Relaxed structures: AgCd2AlS4

Films of AgCd2AlS4 with (100) faces were cut to different thicknesses. Each has the bulk's composition, and bare surfaces. Indices refer to the conventional cell of the ordered crystal (I-42m). On the tetragonal axes of the simpler crystal in which Al and Ag aren't told apart, (100) is of the type {110}. The in-plane lattice was held at the bulk's, and all atoms relaxed.

AgCd2AlS4 (I-42m), relaxed in r2SCAN+D3(BJ)-ATM:
{"group": "I-42m", "cell": {"a": 5.797, "c": 10.945}, "sites": [["Ag", "2a", 0, 0, 0], ["Al", "2b", 0, 0, 0.5], ["Cd", "4d", 0, 0.5, 0.25], ["S", "8i", 0.2275, 0.2275, 0.6157]]}

The (100) surface of AgCd2AlS4 (I-42m), 5.7 Å film, relaxed in HSE06:
16
Lattice="11.0305 0 0 0 5.8282 0 0 0 18.5158" pbc="T T F"
S 9.72 1.712 6.366
S 1.311 4.117 6.366
Al 0 2.914 7.638
Cd 8.888 0.168 7.946
Cd 2.142 5.66 7.946
Ag 5.515 2.914 8.395
S 1.328 1.803 9.25
S 9.702 4.026 9.25
S 6.844 1.111 9.266
S 4.187 4.717 9.266
Ag 0 0 10.121
Cd 3.373 2.746 10.57
Cd 7.658 3.082 10.57
Al 5.515 0 10.878
S 4.204 1.203 12.149
S 6.826 4.626 12.149

The (100) surface of AgCd2AlS4 (I-42m), 5.7 Å film, relaxed in PBEsol:
16
Lattice="11.0218 0 0 0 5.7327 0 0 0 18.5158" pbc="T T F"
S 9.722 1.66 6.341
S 1.299 4.073 6.341
Al 0 2.866 7.629
Cd 8.906 0.167 7.958
Cd 2.116 5.566 7.958
Ag 5.511 2.866 8.547
S 6.851 1.064 9.247
S 4.171 4.669 9.247
S 1.34 1.803 9.268
S 9.681 3.93 9.268
Ag 0 0 9.969
Cd 3.395 2.699 10.558
Cd 7.627 3.033 10.558
Al 5.511 0 10.887
S 4.211 1.207 12.175
S 6.81 4.526 12.175

The (100) surface of AgCd2AlS4 (I-42m), 5.7 Å film, relaxed in r2SCAN:
16
Lattice="10.9976 0 0 0 5.8177 0 0 0 18.5158" pbc="T T F"
S 9.7 1.695 6.34
S 1.298 4.123 6.34
Al 0 2.909 7.616
Cd 8.871 0.162 7.932
Cd 2.127 5.656 7.932
Ag 5.499 2.909 8.509
S 1.338 1.824 9.238
S 9.66 3.993 9.238
S 6.836 1.085 9.278
S 4.161 4.733 9.278
Ag 0 0 10.007
Cd 3.372 2.747 10.584
Cd 7.625 3.071 10.584
Al 5.499 0 10.9
S 4.201 1.214 12.176
S 6.797 4.603 12.176

The (100) surface of AgCd2AlS4 (I-42m), 8.6 Å film, relaxed in HSE06:
24
Lattice="11.0305 0 0 0 5.8282 0 0 0 21.3821" pbc="T T F"
S 9.602 1.838 6.253
S 1.428 3.99 6.253
Al 0 2.914 7.524
Cd 8.968 0.206 7.811
Cd 2.063 5.622 7.811
Ag 5.515 2.914 8.692
S 1.214 1.661 9.104
S 9.817 4.167 9.104
S 6.935 1.15 9.345
S 4.095 4.679 9.345
Ag 0 0 10.691
Al 5.515 0 10.691
Cd 2.747 2.914 10.691
Cd 8.284 2.914 10.691
S 4.095 1.15 12.038
S 6.935 4.679 12.038
S 9.817 1.661 12.278
S 1.214 4.167 12.278
Ag 5.515 2.914 12.69
Cd 2.063 0.206 13.572
Cd 8.968 5.622 13.572
Al 0 2.914 13.858
S 1.428 1.838 15.129
S 9.602 3.99 15.129

The (100) surface of AgCd2AlS4 (I-42m), 8.6 Å film, relaxed in PBEsol:
24
Lattice="11.0218 0 0 0 5.7327 0 0 0 21.3821" pbc="T T F"
S 9.597 1.81 6.278
S 1.425 3.923 6.278
Al 0 2.866 7.576
Cd 9.021 0.2 7.856
Cd 2.001 5.532 7.856
Ag 5.511 2.866 8.884
S 1.209 1.638 9.178
S 9.812 4.095 9.178
S 6.946 1.105 9.314
S 4.076 4.627 9.314
Ag 0 0 10.691
Al 5.511 0 10.691
Cd 2.813 2.866 10.691
Cd 8.209 2.866 10.691
S 4.076 1.105 12.068
S 6.946 4.627 12.068
S 9.812 1.638 12.204
S 1.209 4.095 12.204
Ag 5.511 2.866 12.498
Cd 2.001 0.2 13.526
Cd 9.021 5.532 13.526
Al 0 2.866 13.806
S 1.425 1.81 15.104
S 9.597 3.923 15.104

The (100) surface of AgCd2AlS4 (I-42m), 8.6 Å film, relaxed in r2SCAN:
24
Lattice="10.9976 0 0 0 5.8177 0 0 0 21.3821" pbc="T T F"
S 9.577 1.832 6.247
S 1.421 3.985 6.247
Al 0 2.909 7.526
Cd 8.968 0.203 7.814
Cd 2.029 5.615 7.814
Ag 5.499 2.909 8.789
S 1.206 1.665 9.117
S 9.792 4.153 9.117
S 6.923 1.129 9.333
S 4.075 4.688 9.333
Ag 0 0 10.691
Al 5.499 0 10.691
Cd 2.761 2.909 10.691
Cd 8.237 2.909 10.691
S 4.075 1.129 12.049
S 6.923 4.688 12.049
S 9.792 1.665 12.265
S 1.206 4.153 12.265
Ag 5.499 2.909 12.593
Cd 2.029 0.203 13.568
Cd 8.968 5.615 13.568
Al 0 2.909 13.856
S 1.421 1.832 15.135
S 9.577 3.985 15.135

The (100) surface of AgCd2AlS4 (I-42m), 11.5 Å film, relaxed in HSE06:
32
Lattice="11.0305 0 0 0 5.8282 0 0 0 24.2485" pbc="T T F"
S 9.609 1.827 6.23
S 1.421 4.001 6.23
Al 0 2.914 7.497
Cd 8.958 0.202 7.79
Cd 2.072 5.626 7.79
Ag 5.515 2.914 8.718
S 1.208 1.668 9.084
S 9.823 4.161 9.084
S 6.94 1.122 9.32
S 4.09 4.706 9.32
Ag 0 0 10.644
Cd 2.742 2.936 10.643
Cd 8.289 2.892 10.643
Al 5.515 0 10.687
S 4.237 1.353 11.974
S 6.793 4.475 11.974
S 9.752 1.561 12.275
S 1.278 4.267 12.275
Cd 2.773 0.022 13.605
Al 0 2.914 13.561
Ag 5.515 2.914 13.604
Cd 8.257 5.806 13.605
S 1.425 1.792 14.928
S 9.606 4.036 14.928
S 6.723 1.247 15.164
S 4.307 4.582 15.164
Ag 0 0 15.531
Cd 3.443 2.712 16.458
Cd 7.588 3.116 16.458
Al 5.515 0 16.751
S 4.094 1.087 18.019
S 6.936 4.741 18.019

The (100) surface of AgCd2AlS4 (I-42m), 11.5 Å film, relaxed in PBEsol:
32
Lattice="11.0218 0 0 0 5.7327 0 0 0 24.2485" pbc="T T F"
S 9.599 1.789 6.262
S 1.422 3.944 6.262
Al 0 2.866 7.542
Cd 8.992 0.212 7.866
Cd 2.03 5.521 7.866
Ag 5.511 2.866 8.937
S 1.211 1.652 9.153
S 9.811 4.081 9.153
S 6.942 1.078 9.342
S 4.08 4.655 9.342
Ag 0 0 10.604
Al 5.511 0 10.744
Cd 8.24 2.841 10.666
Cd 2.781 2.892 10.666
S 4.244 1.364 12.039
S 6.778 4.368 12.039
S 9.755 1.502 12.21
S 1.267 4.231 12.21
Al 0 2.866 13.505
Cd 2.73 0.025 13.583
Ag 5.511 2.866 13.644
Cd 8.292 5.707 13.583
S 1.431 1.788 14.906
S 9.591 3.944 14.906
S 6.722 1.215 15.096
S 4.3 4.518 15.096
Ag 0 0 15.311
Cd 3.481 2.654 16.383
Cd 7.541 3.078 16.383
Al 5.511 0 16.707
S 4.089 1.077 17.986
S 6.933 4.655 17.986

The (100) surface of AgCd2AlS4 (I-42m), 11.5 Å film, relaxed in r2SCAN:
32
Lattice="10.9976 0 0 0 5.8177 0 0 0 24.2485" pbc="T T F"
S 9.586 1.814 6.219
S 1.412 4.003 6.219
Al 0 2.909 7.489
Cd 8.95 0.204 7.799
Cd 2.048 5.614 7.799
Ag 5.499 2.909 8.822
S 1.208 1.677 9.087
S 9.789 4.14 9.087
S 6.926 1.1 9.324
S 4.072 4.717 9.324
Ag 0 0 10.604
Cd 2.747 2.935 10.648
Cd 8.251 2.883 10.648
Al 5.499 0 10.704
S 4.236 1.363 11.994
S 6.762 4.454 11.994
S 9.735 1.545 12.255
S 1.263 4.272 12.255
Al 0 2.909 13.544
Cd 2.752 0.026 13.601
Ag 5.499 2.909 13.645
Cd 8.246 5.791 13.601
S 1.427 1.808 14.924
S 9.571 4.009 14.924
S 6.707 1.232 15.161
S 4.291 4.586 15.161
Ag 0 0 15.426
Cd 3.451 2.705 16.45
Cd 7.546 3.113 16.45
Al 5.499 0 16.76
S 4.087 1.094 18.03
S 6.911 4.723 18.03

The (100) surface of AgCd2AlS4 (I-42m), 14.3 Å film, relaxed in HSE06:
40
Lattice="11.0305 0 0 0 5.8282 0 0 0 27.1148" pbc="T T F"
S 9.598 1.845 6.213
S 1.433 3.984 6.213
Al 0 2.914 7.482
Cd 8.967 0.204 7.765
Cd 2.064 5.624 7.765
Ag 5.515 2.914 8.682
S 1.193 1.652 9.07
S 9.838 4.176 9.07
S 6.94 1.124 9.289
S 4.09 4.704 9.289
Cd 2.748 2.92 10.604
Cd 8.283 2.908 10.604
Ag 0 0 10.683
Al 5.515 0 10.653
S 4.246 1.345 11.951
S 6.785 4.483 11.951
S 9.729 1.601 12.251
S 1.302 4.228 12.251
Cd 2.779 0 13.557
Cd 8.251 0 13.557
Al 0 2.914 13.557
Ag 5.515 2.914 13.557
S 1.302 1.601 14.864
S 9.729 4.228 14.864
S 6.785 1.345 15.164
S 4.246 4.483 15.164
Ag 0 0 16.432
Al 5.515 0 16.462
Cd 2.748 2.908 16.511
Cd 8.283 2.92 16.511
S 4.09 1.124 17.826
S 6.94 4.704 17.826
S 9.838 1.652 18.045
S 1.193 4.176 18.045
Ag 5.515 2.914 18.433
Cd 2.064 0.204 19.35
Cd 8.967 5.624 19.35
Al 0 2.914 19.632
S 1.433 1.845 20.902
S 9.598 3.984 20.902

The (100) surface of AgCd2AlS4 (I-42m), 14.3 Å film, relaxed in PBEsol:
40
Lattice="11.0218 0 0 0 5.7327 0 0 0 27.1148" pbc="T T F"
S 9.581 1.818 6.276
S 1.44 3.915 6.276
Al 0 2.866 7.562
Cd 9.006 0.208 7.858
Cd 2.015 5.525 7.858
Ag 5.511 2.866 8.913
S 1.182 1.625 9.174
S 9.84 4.108 9.174
S 6.947 1.084 9.322
S 4.075 4.648 9.322
Cd 8.248 2.849 10.644
Cd 2.774 2.883 10.644
Ag 0 0 10.711
Al 5.511 0 10.711
S 4.244 1.349 12.014
S 6.778 4.383 12.014
S 9.729 1.55 12.236
S 1.293 4.182 12.236
Cd 2.761 0 13.557
Cd 8.261 0 13.557
Al 0 2.866 13.557
Ag 5.511 2.866 13.557
S 1.293 1.55 14.879
S 9.729 4.182 14.879
S 6.778 1.349 15.101
S 4.244 4.383 15.101
Ag 0 0 16.403
Al 5.511 0 16.404
Cd 2.774 2.849 16.47
Cd 8.248 2.883 16.47
S 4.075 1.084 17.793
S 6.947 4.648 17.793
S 9.84 1.625 17.941
S 1.182 4.108 17.941
Ag 5.511 2.866 18.201
Cd 2.015 0.208 19.257
Cd 9.006 5.525 19.257
Al 0 2.866 19.553
S 1.44 1.818 20.839
S 9.581 3.915 20.839

The (100) surface of AgCd2AlS4 (I-42m), 14.3 Å film, relaxed in r2SCAN:
40
Lattice="10.9976 0 0 0 5.8177 0 0 0 27.1148" pbc="T T F"
S 9.567 1.841 6.209
S 1.431 3.977 6.209
Al 0 2.909 7.482
Cd 8.962 0.204 7.774
Cd 2.035 5.614 7.774
Ag 5.499 2.909 8.783
S 1.182 1.653 9.081
S 9.815 4.164 9.081
S 6.927 1.104 9.289
S 4.071 4.713 9.289
Cd 2.748 2.92 10.604
Cd 8.25 2.898 10.604
Ag 0 0 10.679
Al 5.499 0 10.663
S 4.237 1.35 11.962
S 6.76 4.468 11.962
S 9.705 1.593 12.246
S 1.293 4.224 12.246
Cd 2.768 0 13.557
Cd 8.23 0 13.557
Al 0 2.909 13.557
Ag 5.499 2.909 13.557
S 1.293 1.593 14.869
S 9.705 4.224 14.869
S 6.76 1.35 15.153
S 4.237 4.468 15.153
Ag 0 0 16.436
Al 5.499 0 16.452
Cd 2.748 2.898 16.511
Cd 8.25 2.92 16.511
S 4.071 1.104 17.825
S 6.927 4.713 17.825
S 9.815 1.653 18.033
S 1.182 4.164 18.033
Ag 5.499 2.909 18.332
Cd 2.035 0.204 19.341
Cd 8.962 5.614 19.341
Al 0 2.909 19.633
S 1.431 1.841 20.906
S 9.567 3.977 20.906

The (100) surface of AgCd2AlS4 (I-42m), 14.3 Å film, relaxed in r2SCAN+D3(BJ)-ATM:
40
Lattice="10.9429 0 0 0 5.7976 0 0 0 27.1148" pbc="T T F"
S 9.506 1.842 6.223
S 1.437 3.956 6.223
Al 0 2.899 7.495
Cd 8.916 0.199 7.784
Cd 2.027 5.598 7.784
Ag 5.471 2.899 8.791
S 1.171 1.646 9.097
S 9.772 4.152 9.097
S 6.896 1.096 9.298
S 4.047 4.701 9.298
Cd 2.734 2.91 10.61
Cd 8.209 2.887 10.61
Ag 0 0 10.696
Al 5.471 0 10.672
S 4.216 1.349 11.968
S 6.726 4.449 11.968
S 9.654 1.587 12.249
S 1.288 4.211 12.249
Cd 2.756 0 13.557
Cd 8.186 0 13.557
Al 0 2.899 13.557
Ag 5.471 2.899 13.557
S 1.288 1.587 14.866
S 9.654 4.211 14.866
S 6.726 1.349 15.147
S 4.216 4.449 15.147
Ag 0 0 16.419
Al 5.471 0 16.442
Cd 2.734 2.887 16.505
Cd 8.209 2.91 16.505
S 4.047 1.096 17.817
S 6.896 4.701 17.817
S 9.772 1.646 18.018
S 1.171 4.152 18.018
Ag 5.471 2.899 18.324
Cd 2.027 0.199 19.331
Cd 8.916 5.598 19.331
Al 0 2.899 19.619
S 1.437 1.842 20.892
S 9.506 3.956 20.892
